Relaxed structures: Fd-3m Si(110) on Pm-3m BaSnO3(100)

5 cells of Si(110) on 6 of BaSnO3(100), with [1-11] along [012]; the film is strained by +1.9% and −4.0% in the plane and +0.2% along its normal. The learned potential PET-MAD placed the film on the substrate, for up to three pairs of terminations. DFT then relaxed up to 6 Å on each side of the interface, with the rest of the substrate held and the rest of the film rigid, and the same atoms of each slab alone.

The interface (Ba30H10O90Si120Sn30), relaxed in r2SCAN+rVV10:
280
Lattice="4.1233 8.2465 0 -8.2465 8.2465 0 0 0 57.6" pbc="T T F"
O -2.065 6.183 7.175
O 2.059 6.183 7.175
O -6.188 10.307 7.175
O -2.065 10.307 7.175
O 2.059 10.307 7.175
O -2.065 14.43 7.175
Ba -4.122 4.122 7.299
Ba 0.001 4.122 7.299
Ba -8.245 8.245 7.299
Ba -4.122 8.245 7.299
Ba 0.001 8.245 7.299
Ba -4.122 12.369 7.299
O 0 2.06 9.235
O -2.061 4.122 9.236
O -4.123 6.183 9.235
Sn -2.063 6.183 9.214
O 0 6.183 9.235
Sn 2.061 6.183 9.214
O -6.184 8.245 9.236
O -2.061 8.245 9.236
O 2.062 8.245 9.236
Sn -6.186 10.306 9.214
O -4.123 10.306 9.235
Sn -2.063 10.306 9.214
O 0 10.307 9.235
Sn 2.06 10.306 9.214
O -6.184 12.368 9.236
O -2.061 12.368 9.236
O -4.123 14.43 9.235
Sn -2.063 14.429 9.214
O -2.063 2.062 11.285
Ba -0.002 4.12 11.314
O -6.186 6.185 11.285
O -2.063 6.185 11.285
O 2.061 6.185 11.285
Ba -4.126 8.244 11.314
Ba -0.002 8.244 11.314
Ba 4.121 8.244 11.314
O -6.186 10.309 11.285
O -2.063 10.309 11.285
Ba -4.126 12.367 11.314
Ba -0.003 12.367 11.314
Sn -2.062 2.062 13.348
O 0 2.062 13.348
O -2.062 4.123 13.348
O 2.062 4.123 13.348
Sn -6.185 6.185 13.348
O -4.123 6.185 13.348
Sn -2.062 6.185 13.348
O 0 6.185 13.348
Sn 2.062 6.185 13.348
O -6.185 8.246 13.348
O -2.062 8.246 13.348
O 2.062 8.247 13.348
Sn -6.185 10.308 13.348
O -4.123 10.308 13.348
Sn -2.062 10.308 13.348
O 0 10.308 13.348
O -2.062 12.37 13.348
O -4.123 14.431 13.348
Ba 0 0 15.41
O -2.062 2.062 15.41
Ba -4.123 4.123 15.41
Ba 0 4.123 15.41
O -6.185 6.185 15.41
O -2.062 6.185 15.41
O 2.062 6.185 15.41
Ba -4.123 8.246 15.41
Ba 0 8.246 15.41
O -6.185 10.308 15.41
O -2.062 10.308 15.41
Ba -4.123 12.37 15.41
Sn -2.062 2.062 17.471
O 0 2.062 17.471
O -2.062 4.123 17.471
O 2.062 4.123 17.471
Sn -6.185 6.185 17.471
O -4.123 6.185 17.471
Sn -2.062 6.185 17.471
O 0 6.185 17.471
Sn 2.062 6.185 17.471
O -6.185 8.246 17.471
O -2.062 8.246 17.471
O 2.062 8.247 17.471
Sn -6.185 10.308 17.471
O -4.123 10.308 17.471
Sn -2.062 10.308 17.471
O 0 10.308 17.471
O -2.062 12.37 17.471
O -4.123 14.431 17.471
Ba 0 0 19.533
O -2.062 2.062 19.533
Ba -4.123 4.123 19.533
Ba 0 4.123 19.533
O -6.185 6.185 19.533
O -2.062 6.185 19.533
O 2.062 6.185 19.533
Ba -4.123 8.246 19.533
Ba 0 8.246 19.533
O -6.185 10.308 19.533
O -2.062 10.308 19.533
Ba -4.123 12.37 19.533
Sn -2.043 2.045 21.633
O 0.011 2.049 21.594
O -4.123 6.204 21.573
Sn -2.067 6.211 21.631
Sn 2.076 6.171 21.585
Sn -6.194 10.301 21.603
Sn -2.08 10.323 21.59
O -6.153 12.368 21.643
O -2.102 12.356 21.581
O -4.117 14.436 21.631
Sn -2.055 14.424 21.573
O -2.042 4.127 21.749
O -6.185 8.243 21.677
O 2.011 8.223 21.658
O -2.027 8.279 21.669
O -4.139 10.291 21.664
O -0.009 10.354 21.727
O 0.014 6.146 21.754
Ba -4.076 4.148 23.533
Ba 0.018 4.1 23.624
Ba 4.105 8.217 23.58
Ba -4.147 8.257 23.625
Ba -0.016 8.275 23.612
Ba -4.135 12.341 23.588
O -1.977 14.225 23.62
O -6.254 10.44 23.75
O -1.803 1.841 23.863
O -2.313 6.453 23.87
O 2.409 6.109 24
O -2.375 10.391 23.979
O 0.005 10.308 25.204
O -2.048 4.159 25.289
O 0.02 6.299 25.258
O -6.353 8.067 25.266
Sn -6.129 6.147 25.692
Sn -6.189 9.982 25.817
Sn -2.225 2.255 25.855
Sn -1.885 6.059 25.857
Sn 1.904 6.103 25.939
Sn -1.841 10.566 25.932
O -0.026 1.478 26.373
O -4.149 6.926 26.352
O -3.743 10.935 26.608
O 1.781 7.925 26.72
O -1.808 8.754 26.737
O -4.399 14.171 26.688
O 1.197 4.433 26.776
O -0.966 11.867 27.175
Si -4.25 6.672 28.024
Si 0.105 1.741 28.053
Si -4.418 11.373 28.091
Si -3.769 13.559 28.136
Si 1.528 3.57 28.159
Si 1.154 8.266 28.228
Si -1.156 8.406 28.224
Si -1.462 13.026 28.242
Si -2.112 2.119 28.433
Si -2.036 6.312 28.432
Si -5.036 8.08 29.832
Si -7.315 8.597 29.852
Si -3.979 10.139 30.016
Si 0.887 4.774 30.091
Si 1.747 6.925 30.067
Si -1.711 9.747 30.08
Si -4.226 14.781 30.05
Si -0.857 11.903 30.2
Si -2.706 3.283 30.284
Si -1.389 5.142 30.262
Si 0.36 1.497 31.892
Si -4.448 6.945 31.885
Si -4.584 11.386 31.945
Si 1.397 3.572 32.011
Si -2.154 6.495 32.006
Si 1.145 8.112 31.994
Si -1.118 8.556 32
Si 2.189 10.171 32.013
Si -3.641 13.523 31.964
Si -1.375 13.132 32.066
Si -2.555 3.169 33.9
Si 0.744 4.819 33.9
Si -1.539 5.258 33.9
Si 1.759 6.908 33.9
Si -5.028 8.117 33.9
Si -7.312 8.557 33.9
Si -1.73 9.767 33.9
Si -4.013 10.206 33.9
Si -0.714 11.856 33.9
Si -4.204 14.714 33.9
Si 0.332 1.52 35.824
Si -1.951 1.96 35.823
Si 1.347 3.609 35.823
Si -2.142 6.468 35.824
Si -4.425 6.908 35.823
Si 1.156 8.117 35.824
Si -1.127 8.557 35.823
Si -4.616 11.416 35.824
Si -1.318 13.065 35.824
Si -3.601 13.505 35.823
Si -2.555 3.169 37.748
Si 0.744 4.819 37.748
Si -1.539 5.258 37.747
Si 1.759 6.908 37.747
Si -5.028 8.117 37.748
Si -7.312 8.557 37.747
Si -1.73 9.767 37.748
Si -4.013 10.206 37.747
Si -0.714 11.856 37.747
Si -4.204 14.714 37.748
Si 0.332 1.52 39.671
Si -1.951 1.96 39.671
Si 1.347 3.609 39.671
Si -2.142 6.468 39.671
Si -4.425 6.908 39.671
Si 1.156 8.117 39.671
Si -1.127 8.557 39.671
Si -4.616 11.416 39.671
Si -1.318 13.065 39.671
Si -3.601 13.505 39.671
Si -2.555 3.169 41.595
Si 0.744 4.819 41.595
Si -1.539 5.258 41.595
Si 1.759 6.908 41.595
Si -5.028 8.117 41.595
Si -7.312 8.557 41.595
Si -1.73 9.767 41.595
Si -4.013 10.206 41.595
Si -0.714 11.856 41.595
Si -4.204 14.714 41.595
Si 0.332 1.52 43.519
Si -1.951 1.96 43.518
Si 1.347 3.609 43.518
Si -2.142 6.468 43.519
Si -4.425 6.908 43.518
Si 1.156 8.117 43.519
Si -1.127 8.557 43.518
Si -4.616 11.416 43.519
Si -1.318 13.065 43.519
Si -3.601 13.505 43.518
Si -2.555 3.176 45.432
Si 0.744 4.825 45.432
Si -1.535 5.26 45.435
Si 1.763 6.91 45.435
Si -5.029 8.124 45.432
Si -7.308 8.559 45.435
Si -1.73 9.773 45.432
Si -4.009 10.208 45.435
Si -0.711 11.858 45.435
Si -4.204 14.721 45.432
Si 0.332 1.532 47.348
Si -2.143 6.48 47.348
Si 1.156 8.129 47.348
Si -4.617 11.428 47.348
Si -1.318 13.077 47.348
Si -1.948 1.969 47.351
Si 1.35 3.618 47.351
Si -4.422 6.917 47.351
Si -1.123 8.566 47.351
Si -3.598 13.514 47.351
Si -2.56 3.195 49.249
Si 0.738 4.844 49.249
Si -5.034 8.143 49.249
Si -1.736 9.792 49.249
Si -4.21 14.74 49.249
Si -1.532 5.261 49.25
Si 1.766 6.911 49.25
Si -7.305 8.56 49.25
Si -4.006 10.209 49.25
Si -0.708 11.858 49.25
H -2.178 2.431 50.476
H 1.121 4.08 50.476
H -1.913 6.027 50.476
H -4.652 7.379 50.476
H 1.385 7.676 50.476
H -1.353 9.028 50.476
H -7.686 9.326 50.476
H -4.387 10.975 50.476
H -1.089 12.624 50.476
H -3.827 13.976 50.476

The strained slab of Fd-3m Si(110) alone (H10Si120), relaxed in r2SCAN+rVV10:
130
Lattice="4.1233 8.2465 0 -8.2465 8.2465 0 0 0 35.84" pbc="T T F"
Si -2.026 2.1 6.643
Si 1.273 3.749 6.643
Si -4.5 7.048 6.643
Si -1.201 8.697 6.643
Si -3.675 13.645 6.643
Si 0.145 1.885 7.379
Si -2.329 6.832 7.379
Si 0.97 8.482 7.379
Si -4.802 11.781 7.379
Si -1.504 13.43 7.379
Si -2.536 3.126 8.731
Si 0.763 4.775 8.731
Si -5.009 8.074 8.731
Si -1.711 9.723 8.731
Si -4.184 14.671 8.731
Si -1.517 5.205 8.8
Si 1.782 6.855 8.8
Si -7.289 8.504 8.8
Si -3.991 10.154 8.8
Si -0.692 11.803 8.8
Si 0.33 1.51 10.718
Si 1.343 3.604 10.695
Si -2.143 6.458 10.717
Si -4.43 6.903 10.695
Si 1.155 8.107 10.717
Si -1.132 8.552 10.695
Si 2.167 10.201 10.695
Si -4.617 11.406 10.718
Si -1.318 13.056 10.718
Si -3.605 13.5 10.695
Si -2.551 3.149 12.637
Si 0.747 4.798 12.637
Si -1.536 5.238 12.637
Si 1.763 6.888 12.637
Si -5.025 8.097 12.637
Si -7.308 8.537 12.637
Si -1.727 9.746 12.637
Si -4.01 10.186 12.637
Si -0.711 11.835 12.637
Si -4.201 14.694 12.637
Si 0.335 1.5 14.561
Si 1.351 3.589 14.561
Si -2.139 6.448 14.561
Si -4.422 6.888 14.561
Si 1.16 8.097 14.561
Si -1.123 8.537 14.561
Si 2.175 10.186 14.561
Si -4.613 11.396 14.561
Si -1.314 13.045 14.561
Si -3.597 13.485 14.561
Si -2.551 3.149 16.485
Si 0.747 4.798 16.485
Si -1.536 5.238 16.484
Si 1.763 6.888 16.484
Si -5.025 8.097 16.485
Si -7.308 8.537 16.484
Si -1.727 9.746 16.485
Si -4.01 10.186 16.484
Si -0.711 11.835 16.484
Si -4.201 14.694 16.485
Si 0.335 1.5 18.408
Si 1.351 3.589 18.408
Si -2.139 6.448 18.408
Si -4.422 6.888 18.408
Si 1.16 8.097 18.408
Si -1.123 8.537 18.408
Si 2.175 10.186 18.408
Si -4.613 11.396 18.408
Si -1.314 13.045 18.408
Si -3.597 13.485 18.408
Si -2.551 3.149 20.332
Si 0.747 4.798 20.332
Si -1.536 5.238 20.332
Si 1.763 6.888 20.332
Si -5.025 8.097 20.332
Si -7.308 8.537 20.332
Si -1.727 9.746 20.332
Si -4.01 10.186 20.332
Si -0.711 11.835 20.332
Si -4.201 14.694 20.332
Si 0.335 1.5 22.256
Si 1.351 3.589 22.255
Si -2.139 6.448 22.256
Si -4.422 6.888 22.255
Si 1.16 8.097 22.256
Si -1.123 8.537 22.255
Si 2.175 10.186 22.255
Si -4.613 11.396 22.256
Si -1.314 13.045 22.256
Si -3.597 13.485 22.255
Si -2.551 3.156 24.169
Si 0.747 4.805 24.169
Si -1.532 5.24 24.173
Si 1.766 6.89 24.173
Si -5.025 8.104 24.169
Si -7.305 8.539 24.173
Si -1.727 9.753 24.169
Si -4.006 10.188 24.173
Si -0.707 11.837 24.173
Si -4.201 14.701 24.169
Si 0.335 1.512 26.085
Si -1.945 1.949 26.088
Si 1.354 3.598 26.088
Si -2.139 6.459 26.085
Si -4.419 6.897 26.088
Si 1.159 8.109 26.085
Si -1.12 8.546 26.088
Si -4.613 11.407 26.085
Si -1.314 13.057 26.085
Si -3.594 13.494 26.088
Si -2.557 3.175 27.986
Si 0.742 4.824 27.986
Si -1.529 5.241 27.988
Si 1.77 6.89 27.988
Si -5.031 8.123 27.986
Si -7.301 8.54 27.988
Si -1.732 9.772 27.986
Si -4.003 10.189 27.988
Si -0.704 11.838 27.988
Si -4.206 14.72 27.986
H -2.174 2.411 29.213
H 1.124 4.06 29.213
H -1.91 6.007 29.213
H -4.648 7.359 29.213
H 1.388 7.656 29.213
H -1.35 9.008 29.213
H -7.683 9.306 29.213
H -4.384 10.955 29.213
H -1.085 12.604 29.213
H -3.823 13.956 29.213
